Relaxed structures: C2/c LiTa3O8(110) on I-42d SiO2(100)

1 cell of LiTa3O8(110) on 1 of SiO2(100), with [001] along [010]; the film is strained by −1.5% and −2.9% in the plane and +1.9% along its normal. The learned potential PET-MAD placed the film on the substrate, for up to three pairs of terminations. DFT then relaxed up to 6 Å on each side of the interface, with the rest of the substrate held and the rest of the film rigid, and the same atoms of each slab alone.

The interface (6 Li, 80 O, 16 Si and 18 Ta atoms), relaxed in r2SCAN+rVV10:
120
Lattice="4.8856 0 0 0 7.2981 0 0 0 56" pbc="T T F"
O 4.088 0.757 6.975
O 1.067 2.741 7.649
Si 4.718 1.635 8.034
Si 2.17 3.279 8.613
O 3.626 2.753 8.762
O 0.542 1.015 9.411
O 1.863 4.591 9.433
O 3.744 6.358 10.09
Si 0.041 0.046 10.597
Si 2.49 5.525 10.642
O 1.292 6.47 11.133
O 4.358 0.913 11.838
O 2.968 4.554 11.831
O 1.221 2.737 12.536
Si 0 1.825 13.064
Si 2.443 3.649 13.064
O 3.664 2.737 13.591
O 0.527 0.912 14.285
O 1.916 4.561 14.285
O 3.664 6.386 14.979
Si 0 0 15.506
Si 2.443 5.474 15.506
O 1.221 6.386 16.034
O 4.359 0.912 16.728
O 2.97 4.561 16.728
O 1.221 2.737 17.422
Si 0 1.825 17.949
Si 2.443 3.649 17.949
O 3.664 2.737 18.476
O 0.527 0.912 19.171
O 1.916 4.561 19.171
O 3.664 6.386 19.865
Si 0 0 20.392
Si 2.443 5.474 20.392
O 1.22 6.384 20.923
O 4.396 0.968 21.588
O 2.946 4.537 21.603
O 1.499 2.493 22.449
Si 0.116 1.773 22.852
Si 2.594 3.601 22.874
O 3.957 2.891 23.349
O 0.337 0.694 24.032
O 2.046 4.546 24.058
O 3.159 6.705 24.985
Si 2.2 5.463 25.35
Si 4.617 7.267 25.312
O 1.951 2.291 25.54
O 0.709 6.03 25.719
O 4.55 0.962 26.645
O 2.709 4.798 26.748
Ta 1.273 2.089 27.108
O 0.275 3.701 27.545
O 2.041 0.259 27.584
Li 1.162 5.774 27.689
O 2.83 2.513 28.346
Ta 3.611 4.319 28.464
O 4.355 6.157 28.468
Ta 3.546 0.543 28.655
O 0.295 1.518 29.275
O 1.978 5.062 29.351
O 2.696 0.477 30.311
O 4.382 4.096 30.288
Ta 1.046 1.333 31.036
Ta 1.094 5.072 31.04
O 1.942 3.038 31.237
O 0.323 6.77 31.161
O 4.371 1.894 32.02
O 2.687 5.341 32.069
Ta 3.52 3.565 32.443
Li 3.555 7.121 32.358
O 0.253 4.458 32.795
O 1.848 0.824 32.858
O 2.831 3.326 34.147
O 4.428 6.992 34.208
Ta 1.159 0.59 34.562
Li 1.125 4.332 34.652
O 1.992 6.112 34.936
O 0.308 2.26 34.985
O 2.745 1.095 35.769
O 4.378 4.667 35.834
Ta 3.586 6.339 35.943
Ta 3.619 2.801 35.994
O 0.307 0.059 36.676
O 2.021 3.637 36.759
O 4.447 2.631 37.739
O 2.733 6.355 37.655
Ta 1.133 7.185 38.423
Ta 1.167 3.648 38.472
O 2.008 1.594 38.645
O 0.374 5.321 38.581
O 4.444 0.43 39.431
O 2.76 3.877 39.481
Li 3.629 5.658 39.769
Ta 3.593 2.101 39.854
O 0.327 2.994 40.206
O 1.922 6.659 40.269
O 2.905 1.863 41.558
O 4.502 5.528 41.619
Ta 1.233 6.425 41.973
Li 1.198 2.868 42.063
O 2.065 4.648 42.347
O 0.382 0.796 42.396
O 2.814 6.919 43.215
O 4.472 3.228 43.265
Ta 3.631 4.877 43.33
Ta 3.723 1.354 43.485
O 0.379 5.929 44.018
O 2.177 2.163 44.272
O 4.687 1.154 45.11
O 2.896 4.921 45.131
Ta 1.191 5.812 45.678
Ta 1.361 2.146 46.072
O 2.198 0.047 46.179
O 0.75 3.939 46.164
Li 3.843 4.169 46.819
O 4.68 6.163 46.912
O 2.985 2.397 46.986
Ta 3.76 0.554 47.467
O 0.508 1.525 47.66
O 3.178 0.134 49.028

The strained slab of C2/c LiTa3O8(110) alone (6 Li, 48 O and 18 Ta atoms), relaxed in r2SCAN+rVV10:
72
Lattice="4.8856 0 0 0 7.2981 0 0 0 38.4" pbc="T T F"
O 1.613 2.53 7.38
O 4.252 1.183 8.748
Ta 1.006 2.142 8.936
O 1.786 0.304 9.436
O 0.094 3.843 9.48
Li 0.922 5.836 9.55
O 2.575 2.659 10.223
Ta 3.41 0.562 10.348
O 4.032 6.071 10.252
Ta 3.581 4.198 10.713
O 0.085 1.551 11.303
O 1.877 5.086 11.274
O 2.593 0.546 12.141
O 4.378 4.074 12.378
Ta 1.04 1.336 12.939
Ta 1.135 5.114 13.071
O 0.289 6.765 13.14
O 1.941 3.079 13.197
O 4.379 1.907 14.013
O 2.695 5.354 14.062
Ta 3.528 3.578 14.436
Li 3.564 7.134 14.351
O 0.261 4.471 14.788
O 1.856 0.837 14.851
O 2.839 3.339 16.14
O 4.436 7.005 16.201
Ta 1.167 0.603 16.555
Li 1.133 4.345 16.645
O 2 6.125 16.929
O 0.317 2.273 16.978
O 2.753 1.107 17.762
O 4.386 4.68 17.827
Ta 3.594 6.352 17.936
Ta 3.627 2.814 17.987
O 0.316 0.072 18.669
O 2.029 3.65 18.752
O 2.741 6.368 19.648
O 4.456 2.644 19.732
Ta 1.141 7.198 20.416
Ta 1.175 3.662 20.465
O 2.016 1.607 20.638
O 0.382 5.334 20.574
O 4.453 0.443 21.424
O 2.768 3.89 21.474
Ta 3.601 2.114 21.847
Li 3.637 5.671 21.762
O 0.335 3.007 22.199
O 1.93 6.672 22.262
O 2.913 1.875 23.551
O 4.51 5.541 23.612
Ta 1.241 6.438 23.966
Li 1.206 2.881 24.056
O 2.074 4.661 24.34
O 0.39 0.809 24.389
O 2.822 6.932 25.207
O 4.48 3.241 25.258
Ta 3.639 4.89 25.323
Ta 3.731 1.367 25.478
O 0.387 5.942 26.011
O 2.185 2.175 26.265
O 4.695 1.167 27.103
O 2.905 4.934 27.124
Ta 1.2 5.825 27.671
Ta 1.369 2.159 28.065
O 2.206 0.06 28.172
O 0.758 3.952 28.157
Li 3.851 4.183 28.812
O 4.688 6.176 28.905
O 2.993 2.41 28.98
Ta 3.768 0.567 29.46
O 0.517 1.538 29.653
O 3.186 0.147 31.021

The interface (6 Li, 80 O, 16 Si and 18 Ta atoms), relaxed in r2SCAN+rVV10:
120
Lattice="4.8856 0 0 0 7.2981 0 0 0 57.6" pbc="T T F"
O 4.088 0.757 7.11
O 1.067 2.741 7.785
Si 4.718 1.635 8.169
Si 2.17 3.279 8.748
O 3.626 2.753 8.897
O 0.542 1.015 9.546
O 1.863 4.591 9.568
O 3.744 6.358 10.225
Si 0.041 0.046 10.732
Si 2.49 5.525 10.777
O 1.292 6.47 11.268
O 4.358 0.913 11.973
O 2.968 4.554 11.966
O 1.221 2.737 12.671
Si 0 1.825 13.199
Si 2.443 3.649 13.199
O 3.664 2.737 13.726
O 0.527 0.912 14.42
O 1.916 4.561 14.42
O 3.664 6.386 15.114
Si 0 0 15.641
Si 2.443 5.474 15.641
O 1.221 6.386 16.169
O 4.359 0.912 16.863
O 2.97 4.561 16.863
O 1.221 2.737 17.557
Si 0 1.825 18.084
Si 2.443 3.649 18.084
O 3.664 2.737 18.611
O 0.527 0.912 19.306
O 1.916 4.561 19.306
O 3.664 6.386 20
Si 0 0 20.527
Si 2.443 5.474 20.527
O 1.22 6.388 21.053
O 4.358 0.929 21.734
O 2.959 4.59 21.777
O 1.14 2.851 22.431
Si 4.848 1.875 22.941
Si 2.398 3.694 23.002
O 3.582 2.705 23.494
O 0.537 1 24.169
O 1.941 4.54 24.287
O 3.723 6.366 24.781
Si 0.057 7.259 25.299
Si 2.55 5.456 25.509
O 1.333 6.488 25.868
O 4.424 0.843 26.616
O 3.058 4.689 26.78
Li 3.285 2.913 26.875
O 1.885 1.866 28.007
Ta 0.298 0.925 28.338
O 4.296 2.654 28.706
O 1.166 6.585 28.768
O 3.581 0.326 29.478
O 2.064 4.162 29.637
Ta 2.738 2.44 29.734
Ta 2.596 5.986 29.881
O 1.111 1.452 30.488
O 4.286 5.246 30.597
O 3.571 2.434 31.46
O 1.851 6.235 31.576
Ta 0.292 1.668 32.239
Ta 0.206 5.201 32.295
O 1.028 3.523 32.39
O 4.293 7.242 32.489
O 1.847 1.099 33.264
O 3.532 4.95 33.314
Li 2.663 3.17 33.602
Ta 2.699 6.726 33.687
O 1.08 5.833 34.039
O 4.37 2.168 34.102
O 3.387 6.965 35.391
O 1.79 3.299 35.452
Ta 0.173 2.403 35.806
Li 0.208 5.959 35.896
O 1.024 0.733 36.229
O 4.226 4.179 36.18
O 3.474 1.898 37.013
O 1.84 5.624 37.078
Ta 2.6 0.192 37.238
Ta 2.632 3.952 37.187
O 1.025 2.934 37.92
O 4.197 6.654 38.003
O 3.485 3.936 38.899
O 1.771 0.362 38.983
Ta 0.2 3.106 39.667
Ta 0.166 6.643 39.716
O 0.958 4.97 39.825
O 4.21 1.399 39.889
O 1.774 2.562 40.675
O 3.458 6.413 40.725
Li 2.589 4.633 41.013
Ta 2.625 0.892 41.098
O 4.297 3.632 41.513
O 1.006 7.297 41.45
O 3.314 1.13 42.802
O 1.716 4.763 42.863
Ta 0.1 3.866 43.217
Li 0.134 0.125 43.307
O 0.951 2.196 43.64
O 4.153 5.643 43.591
O 3.399 3.353 44.431
O 1.749 7.085 44.515
Ta 2.583 5.42 44.579
Ta 2.484 1.65 44.717
O 0.962 4.362 45.28
O 4.057 0.844 45.518
O 3.353 5.339 46.305
O 1.576 1.85 46.408
Ta 0.164 4.564 46.947
Ta 4.872 0.839 47.267
O 4.031 3 47.433
O 0.586 6.384 47.409
O 3.293 0.686 48.237
O 1.478 4.065 48.236
Ta 2.478 2.451 48.635
O 0.842 1.495 48.965
O 3.127 2.721 50.282
Li 4.804 2.066 50.431

The strained slab of C2/c LiTa3O8(110) alone (6 Li, 48 O and 18 Ta atoms), relaxed in r2SCAN+rVV10:
72
Lattice="4.8856 0 0 0 7.2981 0 0 0 38.4" pbc="T T F"
Li 2.87 1.321 7.193
O 4.52 0.604 7.373
O 1.923 1.825 8.68
Ta 0.29 0.869 9.017
O 4.359 2.637 9.416
O 1.288 6.553 9.413
O 3.62 0.327 10.22
O 2.18 4.227 10.251
Ta 2.783 2.473 10.388
Ta 2.605 6.048 10.694
O 1.183 1.472 11.243
O 4.303 5.281 11.341
O 3.599 2.476 12.134
O 1.823 6.261 12.363
Ta 0.292 1.693 12.946
O 1.029 3.551 13.13
Ta 0.19 5.218 13.066
O 4.271 7.275 13.223
O 1.828 1.131 14.013
O 3.512 4.982 14.062
Li 2.643 3.202 14.35
Ta 2.679 6.758 14.436
O 1.06 5.865 14.788
O 4.351 2.201 14.85
O 3.368 6.997 16.14
O 1.77 3.331 16.201
Ta 0.154 2.435 16.555
Li 0.189 5.991 16.645
O 4.207 4.212 16.928
O 1.005 0.765 16.978
O 3.454 1.931 17.762
O 1.821 5.657 17.827
Ta 2.613 3.984 17.935
Ta 2.58 0.224 17.986
O 1.006 2.966 18.669
O 4.178 6.686 18.752
O 3.466 3.968 19.648
O 1.751 0.394 19.732
Ta 0.18 3.138 20.415
Ta 0.146 6.675 20.465
O 4.191 1.431 20.638
O 0.939 5.002 20.574
O 1.754 2.595 21.424
O 3.438 6.446 21.473
Ta 2.606 0.924 21.847
Li 2.57 4.666 21.761
O 0.987 0.031 22.199
O 4.277 3.665 22.261
O 3.294 1.163 23.551
O 1.697 4.795 23.612
Ta 0.08 3.899 23.966
Li 0.115 0.157 24.056
O 4.133 5.675 24.34
O 0.931 2.229 24.389
O 3.38 3.385 25.18
Ta 2.564 5.453 25.328
O 1.73 7.117 25.264
Ta 2.464 1.682 25.466
O 0.942 4.394 26.028
O 4.037 0.876 26.266
O 3.334 5.371 27.054
O 1.556 1.882 27.157
Ta 0.145 4.596 27.696
Ta 4.852 0.871 28.016
O 4.011 3.032 28.182
O 0.566 6.417 28.157
O 3.274 0.718 28.986
O 1.458 4.097 28.984
Ta 2.459 2.483 29.384
O 0.823 1.527 29.714
O 3.108 2.753 31.03
Li 4.784 2.099 31.179
